Relaxed structures from a DFT study of an O vacancy near the interface of amorphous HfO2 on amorphous InGaZnO4

They can include metastable forms and reference structures, such as a clean host or a free molecule. Learned potentials proposed many of the starting structures, and made any amorphous part.

A reaction's end (Ga20HHf40In20O159Zn20, charge +1), relaxed in r2SCAN:
260
Lattice="11 0 0 0 11 0 0 0 26.3517" pbc="T T T"
O 7.859 1.052 0.054
O 6.049 8.412 0.107
In 1.716 9.332 0.231
O 4.367 5.722 0.442
O 5.167 0.105 0.464
Ga 0.881 4.353 0.716
O 3.436 8.29 0.671
In 9.52 2.187 0.881
O 10.384 5.617 0.892
Zn 5.238 2.038 0.994
O 0.214 7.987 1.119
O 7.633 9.799 1.533
Zn 6.998 7.552 1.605
O 7.195 5.472 1.682
In 4.842 9.6 1.83
In 1.901 1.074 1.916
In 9.709 9.6 1.866
O 0.761 10.323 1.859
O 0.763 2.869 1.986
O 1.848 5.389 1.992
Zn 7.273 0.623 2.072
O 3.674 2.194 2.209
In 3.639 6.638 2.201
Ga 9.004 5.55 2.257
O 8.806 7.498 2.315
O 6.624 2.463 2.356
Ga 0.664 6.803 2.476
O 9.261 0.894 2.641
O 9.233 3.699 2.649
O 5.364 7.783 2.78
Zn 2.977 3.815 2.918
Zn 6.176 4.257 2.858
O 3.221 10.486 2.851
O 1.997 7.857 3.146
O 5.87 10.9 3.419
O 4.524 4.953 3.486
Ga 1.634 9.652 3.59
Zn 4.257 0.986 3.728
O 10.474 5.97 3.651
Zn 8.142 2.499 3.837
In 0.128 3.889 3.782
O 10.355 9.353 3.939
O 1.253 0.679 4.095
O 7.683 6.036 4.502
In 9.146 7.66 4.524
In 10.225 0.447 4.597
O 2.02 4.043 4.604
In 5.808 7.222 4.738
Ga 6.861 10.43 4.869
O 3.699 6.901 5.014
O 7.304 8.695 5.002
O 6.809 3.296 5.072
O 8.209 0.725 5.237
O 10.237 2.702 5.209
O 3.788 1.786 5.417
O 2.096 9.508 5.457
In 3.654 4.881 5.576
Ga 7.299 4.867 5.87
In 2.056 0.699 6.092
Zn 5.478 2.206 6.11
Ga 3.044 8.109 6.188
O 5.674 5.654 6.332
O 6.039 0.153 6.372
O 9.962 7.616 6.468
O 0.009 10.85 6.518
O 4.79 8.584 6.763
Zn 0.419 8.909 6.768
Ga 10.679 3.173 6.937
Ga 7.813 1.055 7.089
O 8.401 4.975 7.343
O 0.135 4.881 7.428
O 1.852 7.571 7.468
Ga 4.928 10.246 7.534
O 1.046 2.037 7.623
O 3.273 4.587 7.613
Ga 9.802 6.195 7.577
Zn 5.667 7.073 7.687
O 3.196 10.856 7.749
O 6.524 2.284 7.765
O 9.253 2.259 7.768
Zn 1.766 5.754 8.15
O 8.554 10.734 8.139
In 10.493 0.544 8.48
O 7.308 7.387 8.643
In 7.846 3.565 8.895
O 0.641 9.687 8.88
Zn 2.158 2.513 9.073
O 5.815 10.521 9.108
Ga 4.292 4.675 9.215
O 4.601 6.606 9.233
O 10.332 6.786 9.315
In 7.632 9.304 9.257
Ga 2.427 10.145 9.29
Zn 5.596 1.518 9.518
O 4.023 2.808 9.571
O 6.174 4.611 9.836
O 2.542 5.573 10.145
Ga 10.951 8.427 10.052
O 3.688 9.056 10.063
O 2.095 0.616 10.313
O 9.289 4.043 10.325
O 7.244 2.168 10.444
O 10.221 1.129 10.506
In 6.413 6.686 10.49
Ga 3.29 7.277 10.562
O 9.325 9.134 10.594
O 1.5 3.107 10.848
Ga 9.709 5.768 10.751
O 1.437 8.003 11.087
O 6.578 8.837 11.094
Ga 5.029 9.956 11.132
O 5.055 0.791 11.344
In 8.426 0.879 11.509
In 3.36 1.947 11.576
O 8.226 6.433 11.582
Zn 0.752 0.312 11.699
In 10.594 3.075 11.699
Zn 6.622 3.538 11.761
Ga 1.957 4.76 11.78
O 0.081 5.244 11.848
O 4.678 6.738 11.915
O 3.578 3.947 12.254
In 8.564 8.503 12.483
O 0.065 9.786 12.618
Ga 4.947 5.05 12.755
O 4.375 9.465 12.8
Ga 0.969 8.17 12.941
O 7.99 10.608 13.03
O 10.617 1.503 13.115
O 7.715 2.309 13.106
O 2.422 0.89 13.171
O 1.983 6.444 13.285
O 10.323 7.331 13.35
Zn 5.497 8.092 13.448
H 8.354 2.955 13.498
O 1.135 3.764 13.516
Zn 7.968 5.837 13.729
O 7.277 7.61 13.816
O 9.37 4.411 13.895
Zn 10.146 10.664 14.005
Hf 0.124 5.539 14.071
Zn 3.228 10.246 14.063
Hf 1.31 2.01 14.448
O 4.36 5.409 14.578
O 1.863 8.679 14.581
Hf 7.286 0.819 14.73
O 5.517 2.142 15.144
Hf 2.965 6.959 15.133
O 4.684 8.046 15.286
O 7.278 4.924 15.399
O 0.55 0.182 15.461
Hf 5.538 4.112 15.525
O 8.841 10.727 15.462
O 1.599 5.539 15.749
O 8.331 2.21 15.759
O 2.772 2.475 15.822
O 5.964 10.709 15.772
O 10.983 2.679 15.905
O 10.126 5.895 15.859
O 3.208 10.614 15.966
Hf 9.129 4.137 16.135
Hf 9.914 1.038 16.595
Hf 4.412 1.102 16.575
Hf 1.305 9.626 16.667
Hf 5.782 8.877 16.759
O 7.478 7.927 16.943
O 2.361 7.753 17.026
O 10.757 8.178 17.082
O 5.327 4.313 17.417
Hf 0.545 6.324 17.376
Hf 1.691 3.262 17.462
O 10.824 4.256 17.616
O 10.439 10.521 17.84
O 8.222 4.609 17.866
O 5.8 1.428 18.026
O 5.043 7.336 17.952
Hf 9.016 8.704 18.13
O 3.412 2.207 18.244
O 9.281 1.93 18.301
Hf 6.714 6.071 18.273
O 2.207 10.206 18.304
O 5.026 9.89 18.443
O 2.055 5.072 18.503
O 7.919 10.345 18.547
O 0.965 1.901 18.645
Hf 3.501 8.444 19.007
Hf 5.153 3.142 19.184
O 8.08 7.173 19.245
Hf 9.78 3.744 19.291
O 10.552 6.079 19.276
Hf 6.278 0.199 19.726
Hf 9.64 0.376 19.653
Hf 2.502 0.777 19.689
O 1.635 7.726 19.65
O 5.803 5.243 19.786
O 9.953 8.881 19.965
O 6.798 2.461 20.159
Hf 1.358 5.725 20.334
O 4.514 1.23 20.352
O 8.571 4.754 20.494
O 0.486 0.119 20.606
O 2.959 9.881 20.587
O 0.378 4.001 20.687
O 4.225 7.56 20.656
O 9.657 2.172 20.758
O 4.099 3.784 20.796
O 8.071 0.135 20.909
Hf 9.246 6.657 20.919
Hf 0.761 9.072 21.03
O 2.228 1.957 21.367
O 5.951 9.88 21.409
Hf 4.639 5.682 21.62
Hf 7.497 3.513 21.735
O 0.149 6.991 21.724
Hf 0.346 2.217 21.873
O 7.896 7.801 21.864
O 2.509 5.883 21.965
Hf 4.158 9.19 22.248
Hf 4.087 2.296 22.323
O 6.491 5.169 22.315
Hf 7.876 9.753 22.395
O 2.06 8.649 22.586
O 10.048 9.53 22.556
O 4.006 0.191 22.824
O 8.95 5.614 22.836
O 6.122 2.392 22.86
O 5.07 7.362 23.081
O 4.128 4.265 23.219
O 8.669 2.89 23.264
O 0.584 0.803 23.444
Hf 1.521 6.924 23.442
O 0.379 3.388 23.506
Hf 7.236 6.705 23.554
O 8.492 0.091 24.006
O 7.224 8.744 24.111
O 3.229 2.084 24.276
Hf 9.677 4.41 24.344
Hf 10.378 10.403 24.366
O 3.939 9.248 24.499
O 6.099 0.292 24.558
Hf 7.267 1.993 24.588
O 0.08 6.012 24.594
O 2.95 6.33 24.692
Hf 4.103 0.223 24.861
O 5.879 5.834 24.893
O 0.599 8.621 24.881
Hf 1.184 2.052 25
Hf 4.003 4.353 25.188
O 8.485 6.326 25.247
Hf 4.573 7.421 25.326
O 8.238 3.591 25.632
O 5.561 3.049 25.706
Hf 7.264 10.021 25.784
O 10.767 0.803 25.909
O 10.746 3.353 25.921
Hf 10.151 7.272 25.871
O 9.284 9.239 25.899
O 2.261 3.682 26.003
O 2.366 0.392 26.113
Zn 6.9 4.874 26.233

A reaction's end (Ga20HHf40In20O159Zn20, charge +1), relaxed in r2SCAN:
260
Lattice="11 0 0 0 11 0 0 0 26.3517" pbc="T T T"
O 7.889 1.086 0.06
O 6.054 8.428 0.104
In 1.717 9.348 0.244
O 4.355 5.74 0.442
O 5.185 0.115 0.468
Ga 0.842 4.365 0.716
O 3.438 8.307 0.673
In 9.561 2.16 0.93
O 10.346 5.612 0.851
Zn 5.234 2.051 1.013
O 0.211 7.984 1.123
O 7.628 9.819 1.53
Zn 6.981 7.535 1.593
O 7.179 5.463 1.682
In 4.845 9.61 1.837
In 1.889 1.076 1.929
In 9.697 9.596 1.874
O 0.75 10.326 1.863
O 0.726 2.862 1.976
O 1.827 5.4 1.979
Zn 7.272 0.635 2.082
O 3.659 2.194 2.21
Ga 8.992 5.543 2.232
In 3.632 6.646 2.21
O 8.79 7.495 2.297
O 6.622 2.459 2.374
Ga 0.661 6.815 2.49
O 9.265 0.87 2.659
O 9.219 3.692 2.654
O 5.361 7.786 2.777
O 3.21 10.489 2.848
Zn 2.959 3.826 2.883
Zn 6.196 4.252 2.91
O 1.995 7.868 3.145
O 5.851 10.902 3.414
O 4.512 4.942 3.464
O 10.458 5.965 3.63
Ga 1.625 9.66 3.597
Zn 4.238 0.986 3.739
In 0.105 3.881 3.795
Zn 8.142 2.491 3.876
O 10.348 9.334 3.938
O 1.237 0.67 4.108
O 7.669 6.021 4.505
In 9.126 7.646 4.512
In 10.208 0.422 4.615
O 2.003 4.04 4.567
In 5.797 7.224 4.74
Ga 6.842 10.423 4.86
O 3.682 6.888 4.98
O 7.296 8.692 4.984
O 6.771 3.301 5.067
O 8.184 0.72 5.235
O 10.198 2.679 5.204
O 3.756 1.781 5.422
In 3.65 4.864 5.537
O 2.084 9.501 5.458
Ga 7.28 4.859 5.886
In 2.036 0.684 6.116
Zn 5.442 2.2 6.123
Ga 3.025 8.085 6.165
O 5.654 5.655 6.311
O 6.005 0.139 6.356
O 9.945 7.59 6.451
O 10.988 10.821 6.526
O 4.774 8.565 6.728
Zn 0.402 8.882 6.763
Ga 10.622 3.129 6.946
Ga 7.766 1.023 7.095
O 8.396 4.926 7.347
O 0.122 4.841 7.359
O 1.831 7.535 7.439
Ga 9.793 6.153 7.537
Ga 4.917 10.214 7.528
O 0.989 1.999 7.647
O 3.264 4.551 7.551
Zn 5.625 7.053 7.681
O 9.2 2.219 7.776
O 6.486 2.255 7.77
O 3.186 10.83 7.758
Zn 1.751 5.703 8.09
O 8.519 10.665 8.091
In 10.426 0.501 8.49
O 7.285 7.343 8.611
In 7.808 3.539 8.943
O 0.63 9.659 8.882
O 5.823 10.472 9.09
Zn 2.036 2.456 9.151
Ga 4.259 4.622 9.157
O 4.53 6.591 9.194
O 10.365 6.718 9.262
In 7.642 9.241 9.252
Ga 2.415 10.104 9.291
Zn 5.539 1.497 9.495
O 3.929 2.757 9.563
O 6.108 4.615 9.691
Ga 10.972 8.354 10.027
O 2.519 5.453 10.087
O 3.667 9.005 10.05
O 2.075 0.562 10.338
O 9.323 3.971 10.338
In 6.395 6.61 10.44
O 10.034 1.04 10.51
O 7.15 2.187 10.457
Ga 3.254 7.197 10.517
O 9.345 9.012 10.584
Ga 9.751 5.704 10.691
O 1.326 2.958 10.936
O 1.456 7.894 11.042
O 6.573 8.777 11.08
Ga 5.007 9.871 11.108
O 5.034 0.703 11.298
Zn 0.572 0.364 11.547
In 8.213 0.752 11.478
O 8.238 6.338 11.511
In 3.343 1.866 11.562
Ga 1.899 4.601 11.675
O 0.125 5.274 11.843
O 4.675 6.649 11.868
In 10.391 3.13 11.986
Zn 6.617 3.312 12.046
O 3.537 3.888 12.221
In 8.583 8.362 12.479
O 0.289 9.817 12.595
Ga 4.915 4.977 12.707
O 4.367 9.375 12.792
Ga 1.049 8.172 12.92
O 8.2 10.411 13.04
O 10.77 1.439 13.149
O 7.476 1.945 13.094
O 10.371 7.371 13.332
O 2.808 1.047 13.422
O 2.021 6.516 13.35
Zn 5.503 7.994 13.404
O 1.167 3.78 13.563
Zn 7.945 5.65 13.552
O 7.251 7.424 13.749
O 9.469 4.378 13.787
Zn 10.233 10.587 13.953
Hf 0.191 5.579 14.057
Zn 3.289 10.214 14.087
H 4.622 1.916 14.389
Hf 1.375 2.003 14.474
O 4.38 5.393 14.566
O 1.869 8.695 14.645
Hf 7.412 0.717 14.692
O 5.29 2.102 15.082
Hf 2.974 6.992 15.172
O 7.29 4.802 15.275
O 4.736 8.012 15.286
O 0.615 0.2 15.491
Hf 5.52 4.134 15.538
O 8.96 10.671 15.453
O 8.324 2.158 15.768
O 1.628 5.558 15.776
O 10.133 5.874 15.81
O 5.983 10.756 15.766
O 10.997 2.691 15.917
O 2.769 2.407 15.954
O 3.258 10.486 16.012
Hf 9.131 4.116 16.071
Hf 9.947 1.046 16.587
Hf 5.772 8.922 16.732
Hf 1.321 9.634 16.675
Hf 4.373 0.939 16.817
O 7.474 7.974 16.943
O 2.377 7.776 17.08
O 10.748 8.192 17.077
O 5.336 4.423 17.413
Hf 0.52 6.333 17.36
Hf 1.687 3.277 17.506
O 10.825 4.284 17.612
O 8.218 4.67 17.784
O 10.438 10.547 17.859
O 5.872 1.562 18.036
O 5.077 7.483 18.034
Hf 9.02 8.767 18.128
O 9.289 1.956 18.291
O 3.425 2.229 18.342
Hf 6.735 6.149 18.285
O 4.919 10.133 18.288
O 2.187 10.3 18.323
O 2.05 5.106 18.52
O 7.898 10.394 18.57
O 0.951 1.954 18.717
Hf 3.476 8.539 19.026
Hf 5.178 3.232 19.208
Hf 9.773 3.769 19.269
O 10.555 6.14 19.266
O 8.096 7.238 19.254
Hf 9.669 0.422 19.663
O 1.641 7.798 19.685
Hf 6.333 0.326 19.773
Hf 2.5 0.833 19.762
O 5.785 5.322 19.779
O 9.949 8.966 19.969
O 6.816 2.538 20.204
Hf 1.354 5.781 20.331
O 4.552 1.292 20.396
O 8.525 4.799 20.411
O 0.498 0.169 20.646
O 2.991 9.949 20.6
O 0.344 4.076 20.704
O 4.221 7.637 20.67
O 9.667 2.229 20.75
O 4.11 3.84 20.811
O 8.1 0.204 20.936
Hf 9.247 6.661 20.911
Hf 0.733 9.121 21.064
O 2.234 2.03 21.417
O 5.977 9.929 21.387
Hf 4.631 5.745 21.621
O 0.132 7.033 21.733
Hf 7.56 3.596 21.785
Hf 0.339 2.291 21.899
O 7.935 7.818 21.884
O 2.507 5.931 21.96
Hf 4.116 2.356 22.346
O 6.476 5.219 22.308
Hf 4.174 9.236 22.258
Hf 7.894 9.777 22.393
O 2.07 8.693 22.589
O 10.065 9.559 22.565
O 4.027 0.24 22.837
O 8.912 5.53 22.782
O 6.163 2.469 22.887
O 5.072 7.4 23.084
O 4.126 4.312 23.227
O 8.747 2.866 23.265
Hf 1.524 6.964 23.444
O 0.573 0.847 23.453
O 0.418 3.44 23.53
Hf 7.225 6.73 23.561
O 8.5 0.113 24.01
O 7.21 8.787 24.098
O 3.249 2.132 24.304
Hf 9.674 4.442 24.363
Hf 10.386 10.432 24.383
O 3.954 9.284 24.502
O 6.109 0.339 24.57
Hf 7.319 2.009 24.582
O 0.076 6.044 24.576
O 2.942 6.362 24.695
Hf 4.115 0.257 24.876
O 5.879 5.874 24.902
O 0.605 8.649 24.886
Hf 1.19 2.071 25.011
Hf 3.973 4.373 25.196
O 8.507 6.376 25.183
Hf 4.57 7.446 25.332
O 8.19 3.657 25.576
O 5.54 3.101 25.752
Hf 7.259 10.048 25.789
O 10.794 0.797 25.928
O 10.712 3.337 25.922
Hf 10.152 7.3 25.863
O 9.282 9.26 25.897
O 2.229 3.712 26.011
O 2.378 0.411 26.12
Zn 6.793 4.821 26.264

A reaction's end (Ga20HHf40In20O159Zn20, charge +1), relaxed in r2SCAN:
260
Lattice="11 0 0 0 11 0 0 0 26.3517" pbc="T T T"
O 7.884 1.051 0.054
O 6.052 8.407 0.115
In 1.723 9.321 0.239
O 4.365 5.714 0.447
O 5.183 0.092 0.467
Ga 0.864 4.343 0.72
O 3.435 8.272 0.675
In 9.542 2.16 0.896
O 10.374 5.603 0.877
Zn 5.225 2.03 0.997
O 0.211 7.967 1.121
O 7.632 9.788 1.534
Zn 6.974 7.502 1.599
O 7.178 5.434 1.687
In 4.841 9.571 1.821
In 1.88 1.047 1.906
In 9.695 9.563 1.861
O 0.738 10.301 1.852
O 0.741 2.841 1.98
O 1.833 5.364 2
Zn 7.262 0.606 2.057
O 3.652 2.16 2.199
Ga 8.992 5.522 2.228
In 3.633 6.606 2.219
O 6.62 2.431 2.345
O 8.785 7.465 2.303
Ga 0.65 6.779 2.477
O 9.225 3.675 2.638
O 9.252 0.873 2.653
O 5.356 7.754 2.792
O 3.199 10.448 2.831
Zn 2.948 3.779 2.904
Zn 6.188 4.216 2.899
O 1.984 7.832 3.139
O 5.844 10.867 3.394
O 4.505 4.886 3.471
O 10.455 5.942 3.643
Ga 1.613 9.623 3.579
Zn 4.226 0.94 3.709
Zn 8.145 2.452 3.825
In 0.102 3.858 3.783
O 10.33 9.302 3.931
O 1.228 0.621 4.097
O 7.66 6.004 4.524
In 9.122 7.614 4.518
In 10.194 0.392 4.592
O 1.99 3.997 4.596
In 5.785 7.195 4.76
Ga 6.839 10.387 4.834
O 6.776 3.28 5.006
O 3.669 6.818 4.961
O 7.291 8.661 4.999
O 8.169 0.688 5.221
O 10.208 2.646 5.192
O 3.738 1.736 5.391
O 2.06 9.436 5.446
In 3.65 4.802 5.555
Ga 7.265 4.817 5.869
Zn 5.435 2.17 6.034
In 2.023 0.629 6.09
Ga 2.993 8.011 6.134
O 5.974 0.092 6.325
O 5.639 5.596 6.322
O 9.923 7.533 6.479
O 10.961 10.761 6.5
O 4.755 8.465 6.721
Zn 0.389 8.82 6.76
Ga 10.654 3.067 6.93
Ga 7.738 0.988 7.068
O 0.076 4.777 7.445
O 8.341 4.912 7.372
O 1.824 7.45 7.426
Ga 4.875 10.144 7.461
O 1.008 1.934 7.611
O 3.277 4.5 7.587
Ga 9.766 6.111 7.584
O 9.206 2.179 7.749
O 6.465 2.269 7.669
Zn 5.554 6.955 7.724
O 3.144 10.73 7.717
Zn 1.746 5.622 8.082
O 8.461 10.615 8.063
In 10.402 0.409 8.444
O 7.204 7.268 8.681
O 0.597 9.551 8.837
In 7.819 3.471 8.864
O 5.741 10.402 9.042
Zn 2.03 2.268 9.166
In 7.56 9.199 9.225
Ga 4.187 4.528 9.265
O 4.529 6.428 9.271
O 10.235 6.675 9.343
Ga 2.384 9.985 9.257
Zn 5.496 1.385 9.41
O 3.941 2.668 9.55
O 6.115 4.471 10.034
O 3.651 8.894 10.018
O 2.419 5.391 10.123
Ga 10.903 8.332 10.052
O 7.195 1.938 10.187
O 2.153 0.449 10.302
O 10.093 0.957 10.419
In 6.346 6.61 10.542
O 8.956 3.986 10.601
Ga 3.166 7.133 10.553
O 9.274 9.044 10.567
Ga 9.615 5.701 10.801
O 1.34 2.744 10.946
O 1.392 7.9 11.068
O 6.518 8.775 11.09
Ga 4.941 9.839 11.1
O 5.086 0.668 11.303
In 8.29 0.678 11.335
Zn 0.64 0.582 11.567
In 3.394 1.804 11.568
Zn 6.832 3.372 11.578
Ga 1.722 4.394 11.629
O 8.164 6.42 11.678
O 0.007 5.183 11.884
O 4.586 6.717 11.894
O 3.507 3.879 12.136
In 9.894 3.211 12.399
In 8.585 8.514 12.503
O 0.215 9.917 12.554
O 7.853 2.251 12.845
Ga 4.52 5.164 12.845
O 4.266 9.403 12.787
H 6.059 4.463 12.879
Ga 1.03 8.305 12.95
O 8.032 10.559 13.004
O 10.767 1.547 13.2
O 2.628 0.985 13.317
O 10.366 7.437 13.333
O 2.024 6.683 13.42
Zn 5.546 8.24 13.502
O 1.211 3.894 13.579
Zn 8.047 5.982 13.831
O 7.283 7.707 13.877
O 9.454 4.57 13.96
Zn 10.277 10.713 13.973
Hf 0.271 5.692 14.113
Zn 3.286 10.303 14.14
Hf 1.439 2.104 14.47
Hf 7.399 0.97 14.606
O 4.314 5.502 14.654
O 1.848 8.843 14.708
O 5.626 2.278 15.081
Hf 2.991 7.147 15.244
O 4.735 8.185 15.331
O 7.323 5.038 15.41
O 8.944 10.87 15.372
O 0.66 0.305 15.505
Hf 5.588 4.219 15.533
O 8.429 2.335 15.692
O 6.081 10.84 15.719
O 2.89 2.62 15.849
O 1.667 5.658 15.812
O 0.086 2.787 15.922
O 10.196 6.002 15.87
O 3.331 10.712 16.045
Hf 9.197 4.235 16.16
Hf 4.513 1.227 16.545
Hf 9.985 1.146 16.562
Hf 1.309 9.734 16.714
Hf 5.855 9.034 16.787
O 7.518 8.019 16.95
O 2.401 7.862 17.114
O 10.797 8.26 17.116
O 5.384 4.369 17.422
Hf 0.584 6.411 17.428
Hf 1.752 3.352 17.486
O 10.867 4.346 17.635
O 10.473 10.61 17.811
O 8.261 4.698 17.862
O 5.092 7.435 17.946
O 5.85 1.501 18.038
Hf 9.048 8.773 18.146
O 9.319 2.007 18.276
O 3.462 2.284 18.266
Hf 6.734 6.163 18.283
O 2.239 10.284 18.347
O 2.092 5.151 18.542
O 5.087 9.96 18.494
O 7.944 10.415 18.534
O 1.011 1.992 18.664
Hf 3.53 8.523 19.025
Hf 5.197 3.21 19.203
Hf 9.812 3.799 19.293
O 10.57 6.152 19.301
O 8.109 7.248 19.264
Hf 9.671 0.437 19.639
Hf 2.546 0.855 19.697
O 1.655 7.79 19.682
Hf 6.313 0.262 19.75
O 5.81 5.321 19.782
O 9.987 9.004 19.961
O 6.836 2.521 20.182
O 4.555 1.288 20.373
Hf 1.376 5.789 20.368
O 8.572 4.797 20.473
O 0.511 0.195 20.615
O 2.991 9.945 20.613
O 9.681 2.227 20.746
O 0.389 4.063 20.708
O 4.247 7.616 20.668
O 4.135 3.832 20.81
O 8.111 0.173 20.911
Hf 9.26 6.673 20.936
Hf 0.782 9.146 21.049
O 2.259 2.015 21.39
O 5.986 9.927 21.431
Hf 4.655 5.731 21.626
O 0.155 7.037 21.745
Hf 7.546 3.562 21.762
Hf 0.367 2.255 21.877
O 7.928 7.823 21.885
O 2.532 5.935 21.985
Hf 4.118 2.34 22.34
O 6.5 5.202 22.316
Hf 4.178 9.23 22.26
Hf 7.899 9.781 22.394
O 2.08 8.695 22.599
O 10.08 9.559 22.562
O 4.028 0.229 22.84
O 8.945 5.587 22.825
O 6.16 2.434 22.877
O 5.084 7.385 23.093
O 4.139 4.295 23.228
O 8.724 2.878 23.263
O 0.596 0.824 23.445
O 0.411 3.41 23.519
Hf 1.527 6.971 23.458
Hf 7.242 6.722 23.571
O 8.51 0.112 24.005
O 7.236 8.768 24.113
O 3.254 2.118 24.302
Hf 9.686 4.42 24.355
Hf 10.394 10.42 24.374
O 3.959 9.267 24.509
O 6.115 0.311 24.566
Hf 7.311 1.99 24.579
O 0.086 6.025 24.588
O 2.946 6.345 24.705
Hf 4.118 0.24 24.874
O 5.888 5.85 24.904
O 0.61 8.629 24.883
Hf 1.195 2.063 25
Hf 3.989 4.354 25.195
O 8.498 6.344 25.231
Hf 4.574 7.422 25.329
O 8.226 3.609 25.609
O 5.559 3.072 25.735
Hf 7.264 10.024 25.789
O 10.791 0.803 25.918
O 10.736 3.341 25.921
Hf 10.153 7.278 25.865
O 9.293 9.248 25.899
O 2.249 3.689 26.015
O 2.375 0.385 26.114
Zn 6.83 4.809 26.252
